Relaxed point defects in Cd2Sn2Sb3As (C2)

Each is one defect in a periodic cell, named by the atoms that it adds and removes. Nearby atoms may have rearranged, and its site needn't be the most stable one. Unless it was free, the lattice is the bulk crystal's, which may come from another functional.

One interstitial Sb atom (As6Cd12Sb19Sn12, charge -3), relaxed in r2SCAN+rVV10:
49
Lattice="-4.2058 9.6703 -5.7448 4.2058 9.6703 5.7448 5.7251 0 -11.4733" pbc="T T T"
Sb 2.813 11.33 -13.186
Cd 0.65 9.781 -12.397
Sb 3.305 4.342 -12.268
Sb 5.462 14.764 -11.464
Cd 3.696 12.62 -10.9
Cd 3.706 6.586 -10.637
Sb 1.458 8.258 -10.209
Sb 4.604 2.655 -10.148
Sb 1.628 14.465 -10.05
Sn 6.444 9.812 -9.233
Sn 6.319 15.819 -8.918
As 4.39 11.351 -8.662
As 4.352 17.653 -8.545
Sn 6.075 4.378 -8.261
As 3.473 5.685 -8.173
Sn 2.322 9.857 -8.053
Sn 2.007 3.556 -7.94
Sn 2.242 16.246 -7.947
Sb 0.044 11.246 -7.251
Sb 7.342 8.225 -7.101
Cd -2.031 9.252 -6.514
Cd 4.971 12.741 -6.477
Cd 5.127 6.693 -6.227
Sb 2.779 1.81 -5.84
Sb 2.833 8.269 -5.75
Sb 2.926 14.573 -5.766
Cd 0.748 6.478 -5.175
Cd 0.827 12.84 -5.038
Cd 7.85 9.646 -4.707
Sb -1.49 7.829 -4.192
Sb 5.485 11.236 -4.144
Sn 3.506 3.382 -3.601
Sn 3.523 16.295 -3.598
Sn 3.212 9.83 -3.426
As 1.498 5.001 -3.112
As 1.426 17.746 -2.983
As 1.16 11.307 -2.859
Sn -0.642 16.088 -2.509
Sn -0.321 3.265 -2.364
Sn -0.763 9.659 -2.18
Sb 4.178 8.06 -1.416
Sb 3.862 14.549 -1.424
Cd 2.154 6.231 -0.848
Cd 1.637 12.921 -0.805
Sb 1.127 2.13 -0.23
Sb 0.169 8.12 0.021
Cd 4.996 9.67 0.744
Sb 2.552 4.438 1.213
Sb 2.831 11.396 1.262

One interstitial Sb atom (As6Cd12Sb19Sn12, charge +2, atomic moments summing to 0.5 μB), relaxed in r2SCAN+rVV10:
49
Lattice="-4.2058 9.6703 -5.7448 4.2058 9.6703 5.7448 5.7251 0 -11.4733" pbc="T T T"
Sb 2.916 4.971 -12.957
Sb 2.932 11.309 -12.908
Cd 0.877 9.543 -12.325
Cd 3.65 12.912 -10.748
Cd 3.712 6.43 -10.617
Sb 1.357 8.042 -10.006
Sn 6.397 9.752 -9.37
Sn 6.296 16.33 -9.344
Sn 6.397 3.425 -9.209
As 4.246 11.174 -8.829
As 4.279 17.889 -8.699
As 4.279 4.826 -8.539
Sn 2.315 16.309 -7.983
Sn 2.224 9.742 -7.932
Sn 2.377 3.213 -7.616
Sb 6.935 8.154 -7.138
Sb 0.088 11.347 -7.098
Cd 5.288 12.496 -6.92
Cd 4.851 6.415 -6.51
Cd -2.1 9.763 -6.391
Sb 2.787 8.121 -5.711
Sb 3.057 1.52 -5.504
Sb 2.571 14.862 -5.499
Cd 7.89 9.759 -5.07
Cd 0.751 6.291 -5.045
Cd 0.75 12.749 -4.805
Sb 5.21 14.344 -4.525
Sb -1.328 8.048 -4.357
Sb 5.747 4.918 -4.322
Sb 5.649 11.383 -4.207
Sn 3.581 3.367 -3.456
Sn 3.435 9.751 -3.514
Sn 3.099 16.635 -3.269
As 1.477 4.86 -2.946
As 1.431 11.26 -2.777
As 1.072 18.126 -2.698
Sn -0.567 3.382 -2.23
Sn -0.621 9.733 -2.229
Sn -0.764 16.333 -2.17
Sb 4.17 14.525 -1.593
Sb 4.272 8.097 -1.392
Cd 2.133 6.356 -0.876
Cd 2.021 12.913 -0.808
Sb 0.043 8.074 -0.052
Sb 0.034 1.836 0.043
Sb -0.022 14.655 -0.043
Cd 4.93 9.734 0.762
Sb 2.886 4.933 1.42
Sb 2.809 11.415 1.393

One interstitial Sb atom (As6Cd12Sb19Sn12, charge -2, atomic moments summing to 0.5 μB), relaxed in r2SCAN+rVV10:
49
Lattice="-4.2058 9.6703 -5.7448 4.2058 9.6703 5.7448 5.7251 0 -11.4733" pbc="T T T"
Sb 2.781 11.324 -12.801
Sb 3.305 4.332 -12.335
Cd 0.56 9.697 -12.349
Sb 5.582 14.804 -11.438
Cd 3.802 12.794 -10.694
Cd 3.68 6.532 -10.634
Sb 4.616 2.459 -10.381
Sb 1.459 8.189 -10.164
Sb 1.624 14.515 -10.037
Sn 6.443 9.812 -9.262
Sn 6.359 15.894 -8.893
As 4.442 11.352 -8.589
Sn 6.074 4.005 -8.45
As 4.32 17.647 -8.545
As 3.754 5.456 -8.212
Sn 2.353 9.872 -8.061
Sn 2.011 3.537 -7.881
Sn 2.213 16.25 -7.908
Sb 0.042 11.214 -7.277
Sb 7.289 8.16 -7.163
Cd -2.128 9.266 -6.565
Cd 4.975 12.763 -6.424
Cd 5.08 6.695 -6.227
Sb 2.789 1.827 -5.775
Sb 2.899 14.55 -5.753
Sb 2.869 8.354 -5.724
Cd 0.762 6.625 -5.168
Cd 0.805 12.802 -5.079
Cd 7.743 9.525 -4.756
Sb -1.515 7.943 -4.207
Sb 5.503 11.254 -4.109
Sn 3.523 3.426 -3.565
Sn 3.503 16.257 -3.585
Sn 3.219 9.862 -3.374
As 1.517 5.082 -3.152
As 1.395 17.694 -3
As 1.167 11.37 -2.866
Sn -0.326 3.337 -2.502
Sn -0.658 16.056 -2.481
Sn -0.809 9.785 -2.216
Sb 4.147 8.056 -1.382
Sb 3.921 14.598 -1.371
Cd 2.028 6.303 -0.84
Cd 1.709 12.937 -0.812
Sb 1.169 2.189 -0.43
Sb 0.054 8.182 -0.018
Cd 5.015 9.657 0.75
Sb 2.563 4.484 1.2
Sb 2.835 11.362 1.216

Sn in place of one Cd atom (As12Cd23Sb36Sn25, charge +2), relaxed in r2SCAN+rVV10:
96
Lattice="-1.3432 9.6703 -11.4815 14.1366 -6.4469 0.0163 -8.4115 -6.4469 -11.4896" pbc="T T T"
Sb 0.122 -1.499 -21.599
Sb -6.894 1.718 -21.599
As 2.964 -4.754 -20.09
As -4.134 -1.558 -20.107
Sn 0.892 0.159 -19.477
Sn -6.154 3.318 -19.421
Sb 5.803 -1.457 -18.623
Sb -1.311 1.682 -18.611
Cd -3.449 -0.031 -18.071
Sn 3.635 -3.191 -18.013
Sb 1.449 -1.514 -17.209
Sb -5.51 1.704 -17.203
Cd -7.577 -0.038 -16.457
Cd -0.641 -3.299 -16.381
Cd -0.567 3.225 -16.397
Cd 6.491 0.042 -16.298
Sb 4.382 -4.787 -15.775
Sb -2.701 -1.504 -15.814
Sb 4.353 1.742 -15.819
Sb -2.699 4.926 -15.798
Sn -4.914 -3.06 -15.05
Sn 2.083 -6.3 -15.046
Sn 2.192 0.165 -14.982
Sn -4.903 3.377 -15.003
As -6.981 -1.549 -14.361
As 0.084 1.641 -14.373
As 0.064 -4.779 -14.326
As 7.172 -1.555 -14.322
Sn 5.085 -9.508 -13.703
Sn -1.997 -6.301 -13.668
Sn -1.974 0.145 -13.656
Sn 5.089 3.395 -13.659
Sn -1.954 6.61 -13.666
Sn 5.1 -3.026 -13.643
Sb 2.912 -7.92 -12.9
Sb -4.188 -4.724 -12.9
Sb 2.864 -1.535 -12.851
Sb -4.188 1.689 -12.867
Sb 2.865 4.921 -12.885
Sb 9.969 1.697 -12.848
Cd 0.756 -9.622 -12.356
Cd -6.313 -6.437 -12.357
Cd 7.818 -6.481 -12.277
Cd 0.724 -3.244 -12.275
Cd 7.81 0.02 -12.281
Cd 0.728 3.213 -12.316
Sb 5.731 -11.181 -11.512
Sb -1.345 -7.965 -11.481
Sb 5.744 -4.736 -11.477
Sb -1.347 -1.523 -11.461
Sb 5.713 1.71 -11.48
Sb -1.359 4.947 -11.455
Cd 3.624 -6.409 -10.652
Cd -3.427 -3.25 -10.656
Cd 10.69 3.292 -10.664
Cd 3.643 6.43 -10.67
Cd 3.623 0.016 -10.638
Cd -3.439 3.208 -10.638
Sb 8.597 -1.49 -10.058
Sb 1.476 1.704 -10.08
Sb 1.476 -4.749 -10.047
Sb -5.561 -1.547 -10.047
Sn 6.31 -9.498 -9.33
Sn -0.72 -6.319 -9.271
Sn 6.37 -3.037 -9.292
Sn -0.711 0.144 -9.267
Sn 6.339 3.392 -9.3
Sn -0.642 6.596 -9.267
As 4.285 -7.983 -8.611
As -2.784 -4.793 -8.596
As 4.289 -1.559 -8.618
As -2.787 1.64 -8.612
Sn 9.29 -6.305 -7.893
Sn 2.236 -3.07 -7.924
Sn 9.268 0.169 -7.877
Sn 2.237 3.357 -7.938
Sb 7.081 -4.735 -7.159
Sb 7.047 1.711 -7.158
Sb 0.027 -1.528 -7.131
Sb 0.015 4.885 -7.144
Cd 4.935 -6.417 -6.573
Cd 12.004 -3.263 -6.56
Cd -2.101 -3.242 -6.559
Cd 4.933 -0.025 -6.566
Sb 9.944 -7.981 -5.708
Sb 2.857 -4.731 -5.727
Sb 9.922 -1.541 -5.735
Sb 2.865 1.703 -5.737
Cd 7.815 -3.246 -4.911
Cd 0.772 0.001 -4.912
Sb 12.756 -4.762 -4.322
Sb 5.711 -1.516 -4.332
Sn 10.553 -6.303 -3.503
Sn 3.509 -3.065 -3.54
As 8.497 -4.778 -2.865
As 1.442 -1.559 -2.881

Cd in place of one Sn atom (As12Cd25Sb36Sn23, charge -2), relaxed in r2SCAN+rVV10:
96
Lattice="-1.3432 9.6703 -11.4815 14.1366 -6.4469 0.0163 -8.4115 -6.4469 -11.4896" pbc="T T T"
Sb -6.9 1.725 -21.558
Sb 0.195 -1.522 -21.534
As 2.955 -4.758 -20.11
As -4.109 -1.562 -20.106
Sn 0.886 0.218 -19.414
Sn -6.216 3.378 -19.371
Sb 5.74 -1.512 -18.668
Sb -1.367 1.693 -18.622
Cd 3.665 -3.214 -18.048
Cd -3.475 -0.03 -18.036
Sb 1.529 -1.515 -17.249
Sb -5.546 1.677 -17.211
Cd -0.544 -3.23 -16.404
Cd 6.476 -0.106 -16.413
Cd -7.65 -0.01 -16.378
Cd -0.58 3.223 -16.41
Sb 4.335 -4.76 -15.808
Sb -2.698 -1.546 -15.807
Sb 4.386 1.696 -15.844
Sb -2.711 4.942 -15.841
Sn 2.17 0.148 -15.051
Sn 2.157 -6.331 -14.997
Sn -4.922 -3.079 -15.006
Sn -4.905 3.37 -15.039
As 0.095 -4.801 -14.362
As -7.002 -1.584 -14.352
As 0.102 1.663 -14.368
As 7.164 -1.586 -14.322
Sn -1.977 -6.293 -13.665
Sn 5.112 -3.113 -13.658
Sn -1.964 0.156 -13.681
Sn 5.103 3.368 -13.696
Sn -1.974 6.606 -13.691
Sn 5.106 -9.608 -13.649
Sb 2.924 -7.995 -12.866
Sb -4.184 -4.75 -12.858
Sb 2.911 -1.529 -12.903
Sb -4.186 1.694 -12.904
Sb 9.933 1.691 -12.89
Sb 2.897 4.93 -12.894
Cd 0.778 -9.691 -12.297
Cd 7.866 -6.516 -12.264
Cd -6.375 -6.431 -12.309
Cd 0.762 -3.225 -12.336
Cd 7.813 -0.024 -12.292
Cd 0.75 3.223 -12.319
Sb -1.319 -7.969 -11.476
Sb 5.733 -4.792 -11.467
Sb -1.309 -1.513 -11.495
Sb 5.732 1.709 -11.482
Sb -1.336 4.941 -11.489
Sb 5.781 -11.149 -11.428
Cd -3.459 -3.143 -10.653
Cd 3.642 -0.011 -10.663
Cd -3.43 3.221 -10.681
Cd 10.777 3.248 -10.717
Cd 3.632 6.457 -10.655
Cd 3.603 -6.465 -10.595
Sb 1.468 -4.734 -10.089
Sb 8.56 -1.536 -10.055
Sb 1.509 1.706 -10.079
Sb 8.503 -8.007 -10.033
Sn -0.74 -6.28 -9.27
Sn 6.352 -3.106 -9.274
Sn -0.712 0.167 -9.295
Sn 6.38 3.387 -9.294
Sn -0.701 6.622 -9.296
Cd 6.31 -9.497 -9.242
As 4.268 -8.007 -8.6
As -2.815 -4.786 -8.638
As 4.295 -1.57 -8.615
As -2.761 1.692 -8.623
Sn 9.317 -6.313 -8.004
Sn 2.216 -3.069 -7.943
Sn 9.323 0.159 -7.938
Sn 2.242 3.373 -7.932
Sb 0.004 -1.519 -7.152
Sb 7.102 1.699 -7.152
Sb 0.039 4.943 -7.154
Sb 7.099 -4.787 -7.145
Cd 4.901 -6.467 -6.602
Cd -2.164 -3.219 -6.598
Cd 12.029 -3.207 -6.571
Cd 4.965 -0.012 -6.571
Sb 9.874 -7.966 -5.759
Sb 2.862 -4.73 -5.74
Sb 9.931 -1.515 -5.734
Sb 2.879 1.704 -5.732
Cd 7.838 -3.247 -4.934
Cd 0.766 0.001 -4.92
Sb 12.754 -4.743 -4.357
Sb 5.713 -1.524 -4.325
Sn 10.559 -6.317 -3.572
Sn 3.483 -3.062 -3.551
As 8.513 -4.783 -2.869
As 1.435 -1.549 -2.87

Sn in place of one Sb atom (As12Cd24Sb35Sn25, charge -1), relaxed in r2SCAN+rVV10:
96
Lattice="-1.3432 9.6703 -11.4815 14.1366 -6.4469 0.0163 -8.4115 -6.4469 -11.4896" pbc="T T T"
Sb 0.166 -1.528 -21.56
Sb -6.9 1.711 -21.568
As 2.935 -4.786 -20.085
As -4.132 -1.562 -20.09
Sn 0.907 0.163 -19.431
Sn -6.195 3.389 -19.421
Sb 5.747 -1.491 -18.62
Sb -1.319 1.696 -18.634
Cd 3.621 -3.215 -18.059
Cd -3.466 -0.001 -18.053
Sb 1.52 -1.514 -17.227
Sb -5.549 1.715 -17.236
Cd -0.575 -3.219 -16.399
Cd -7.639 0.008 -16.413
Cd 6.503 -0.005 -16.383
Cd -0.577 3.22 -16.399
Sb 4.357 -4.738 -15.822
Sb -2.719 -1.52 -15.819
Sb 4.367 1.708 -15.805
Sb -2.711 4.933 -15.814
Sn 2.155 -6.289 -15.015
Sn -4.935 -3.059 -15.011
Sn 2.148 0.154 -15.026
Sn -4.923 3.375 -15.034
As 0.095 -4.774 -14.364
As -7.006 -1.552 -14.378
As 0.083 1.666 -14.35
As 7.151 -1.566 -14.34
Sn -1.967 -6.272 -13.669
Sn 5.096 -3.085 -13.671
Sn -1.979 0.149 -13.675
Sn 5.108 3.377 -13.66
Sn -1.971 6.616 -13.678
Sn 5.13 -9.568 -13.605
Sb 2.917 -7.974 -12.915
Sb -4.196 -4.756 -12.886
Sb 2.888 -1.524 -12.884
Sb -4.192 1.7 -12.893
Sb 9.942 1.703 -12.868
Sb 2.89 4.932 -12.883
Cd 0.773 -9.659 -12.309
Cd 7.814 -6.478 -12.3
Cd -6.354 -6.437 -12.311
Cd 0.743 -3.231 -12.309
Cd 7.813 -0.01 -12.302
Cd 0.742 3.226 -12.306
Sn 5.717 -11.273 -11.47
Sb -1.338 -7.965 -11.483
Sb 5.725 -4.756 -11.472
Sb -1.346 -1.523 -11.48
Sb 5.737 1.708 -11.459
Sb -1.344 4.943 -11.48
Cd 3.632 -6.48 -10.655
Cd -3.465 -3.213 -10.661
Cd -3.437 3.225 -10.667
Cd 3.633 -0.001 -10.65
Cd 10.723 3.225 -10.638
Cd 3.639 6.446 -10.643
Sb 1.502 -4.75 -10.078
Sb 8.559 -1.518 -10.058
Sb 1.492 1.707 -10.067
Sb 8.534 -7.965 -10.037
Sn 6.328 -9.572 -9.341
Sn -0.721 -6.289 -9.286
Sn 6.352 -3.082 -9.278
Sn -0.722 0.151 -9.283
Sn 6.356 3.399 -9.271
Sn -0.71 6.621 -9.286
As 4.319 -8.005 -8.598
As -2.786 -4.774 -8.624
As 4.293 -1.561 -8.605
As -2.774 1.677 -8.621
Sn 9.312 -6.296 -7.933
Sn 2.23 -3.077 -7.934
Sn 9.306 0.139 -7.906
Sn 2.22 3.383 -7.92
Sb 7.101 -4.745 -7.128
Sb 0.025 -1.517 -7.137
Sb 7.093 1.702 -7.143
Sb 0.01 4.938 -7.15
Cd 4.954 -6.451 -6.561
Cd -2.124 -3.225 -6.574
Cd 12.02 -3.223 -6.559
Cd 4.949 -0.002 -6.557
Sb 9.931 -7.952 -5.719
Sb 2.869 -4.748 -5.739
Sb 9.937 -1.523 -5.71
Sb 2.862 1.711 -5.726
Cd 7.843 -3.224 -4.894
Cd 0.757 0.01 -4.899
Sb 12.774 -4.704 -4.317
Sb 5.705 -1.515 -4.314
Sn 10.588 -6.281 -3.531
Sn 3.486 -3.071 -3.549
As 8.512 -4.782 -2.855
As 1.442 -1.553 -2.867
